Relaxed structures: Na2SnTeO6

A uniaxial stress strained Na2SnTeO6 along [0001]. Positive strain is tensile. Indices refer to the conventional cell of the ordered crystal (R3). The atoms and the rest of the lattice relaxed, so that the only stress is the imposed one.

Na2SnTeO6 (R3), relaxed in r2SCAN+D3(BJ)-ATM:
{"group": "R3", "cell": {"a": 5.33, "c": 15.664}, "sites": [["Na", "3a", 0, 0, 0.7187], ["Na", "3a", 0, 0, 0.9977], ["O", "9b", 0.0071, 0.6172, 0.9314], ["O", "9b", 0.0271, 0.3035, 0.1225], ["Sn", "3a", 0, 0, 0.518], ["Te", "3a", 0, 0, 0.1985]]}

Na2SnTeO6 (R3), -2% uniaxial strain along [0001], relaxed in r2SCAN:
{"group": "R3", "cell": {"a": 5.352, "c": 15.482}, "sites": [["Na", "3a", 0, 0, 0.0033], ["Na", "3a", 0, 0, 0.2807], ["O", "9b", 0.0575, 0.7172, 0.4013], ["O", "9b", 0.0578, 0.3635, 0.5447], ["Sn", "3a", 0, 0, 0.4823], ["Te", "3a", 0, 0, 0.8012]]}

Na2SnTeO6 (R3), -2% uniaxial strain along [0001], relaxed in PBEsol:
{"group": "R3", "cell": {"a": 5.369, "c": 15.594}, "sites": [["Na", "3a", 0, 0, 0.0041], ["Na", "3a", 0, 0, 0.2795], ["O", "9b", 0.0577, 0.7179, 0.4011], ["O", "9b", 0.0586, 0.363, 0.545], ["Sn", "3a", 0, 0, 0.4821], ["Te", "3a", 0, 0, 0.8013]]}

Na2SnTeO6 (R3), -1% uniaxial strain along [0001], relaxed in r2SCAN:
{"group": "R3", "cell": {"a": 5.347, "c": 15.64}, "sites": [["Na", "3a", 0, 0, 0.0028], ["Na", "3a", 0, 0, 0.2808], ["O", "9b", 0.0572, 0.7166, 0.4019], ["O", "9b", 0.0577, 0.3632, 0.5442], ["Sn", "3a", 0, 0, 0.482], ["Te", "3a", 0, 0, 0.8014]]}

Na2SnTeO6 (R3), -1% uniaxial strain along [0001], relaxed in PBEsol:
{"group": "R3", "cell": {"a": 5.364, "c": 15.753}, "sites": [["Na", "3a", 0, 0, 0.7204], ["Na", "3a", 0, 0, 0.9964], ["O", "9b", 0.0067, 0.6159, 0.9315], ["O", "9b", 0.0292, 0.304, 0.1222], ["Sn", "3a", 0, 0, 0.5183], ["Te", "3a", 0, 0, 0.1984]]}

Na2SnTeO6 (R3), +1% uniaxial strain along [0001], relaxed in r2SCAN:
{"group": "R3", "cell": {"a": 5.337, "c": 15.956}, "sites": [["Na", "3a", 0, 0, 0.7192], ["Na", "3a", 0, 0, 0.9979], ["O", "9b", 0.0078, 0.6177, 0.9301], ["O", "9b", 0.0283, 0.3042, 0.1235], ["Sn", "3a", 0, 0, 0.5187], ["Te", "3a", 0, 0, 0.198]]}

Na2SnTeO6 (R3), +1% uniaxial strain along [0001], relaxed in PBEsol:
{"group": "R3", "cell": {"a": 5.355, "c": 16.071}, "sites": [["Na", "3a", 0, 0, 0.7207], ["Na", "3a", 0, 0, 0.9969], ["O", "9b", 0.0073, 0.617, 0.9303], ["O", "9b", 0.0286, 0.3917, 0.7898], ["Sn", "3a", 0, 0, 0.519], ["Te", "3a", 0, 0, 0.1979]]}

Na2SnTeO6 (R3), +2% uniaxial strain along [0001], relaxed in r2SCAN:
{"group": "R3", "cell": {"a": 5.333, "c": 16.114}, "sites": [["Na", "3a", 0, 0, 0.0019], ["Na", "3a", 0, 0, 0.2805], ["O", "9b", 0.0564, 0.7151, 0.4038], ["O", "9b", 0.0574, 0.3622, 0.5427], ["Sn", "3a", 0, 0, 0.4809], ["Te", "3a", 0, 0, 0.8022]]}

Na2SnTeO6 (R3), +2% uniaxial strain along [0001], relaxed in PBEsol:
{"group": "R3", "cell": {"a": 5.351, "c": 16.23}, "sites": [["Na", "3a", 0, 0, 0.721], ["Na", "3a", 0, 0, 0.997], ["O", "9b", 0.0076, 0.6175, 0.9296], ["O", "9b", 0.0282, 0.3916, 0.7903], ["Sn", "3a", 0, 0, 0.5193], ["Te", "3a", 0, 0, 0.1976]]}

Na2SnTeO6 (R3), +2% uniaxial strain along [0001], relaxed in r2SCAN+D3(BJ)-ATM:
{"group": "R3", "cell": {"a": 5.32, "c": 15.978}, "sites": [["Na", "3a", 0, 0, 0.0017], ["Na", "3a", 0, 0, 0.2813], ["O", "9b", 0.0561, 0.7151, 0.4032], ["O", "9b", 0.0567, 0.3625, 0.5432], ["Sn", "3a", 0, 0, 0.4813], ["Te", "3a", 0, 0, 0.802]]}

Na2SnTeO6 (R3), +2% uniaxial strain along [0001], other dimensions held, relaxed in r2SCAN:
{"group": "R3", "cell": {"a": 5.342, "c": 16.114}, "sites": [["Na", "3a", 0, 0, 0.7198], ["Na", "3a", 0, 0, 0.9979], ["O", "9b", 0.0082, 0.6181, 0.9294], ["O", "9b", 0.0288, 0.3912, 0.7906], ["Sn", "3a", 0, 0, 0.5191], ["Te", "3a", 0, 0, 0.1977]]}

Na2SnTeO6 (R3), +2% uniaxial strain along [0001], other dimensions held, relaxed in PBEsol:
{"group": "R3", "cell": {"a": 5.359, "c": 16.23}, "sites": [["Na", "3a", 0, 0, 0.0032], ["Na", "3a", 0, 0, 0.2787], ["O", "9b", 0.057, 0.716, 0.4038], ["O", "9b", 0.0587, 0.3616, 0.543], ["Sn", "3a", 0, 0, 0.4806], ["Te", "3a", 0, 0, 0.8024]]}
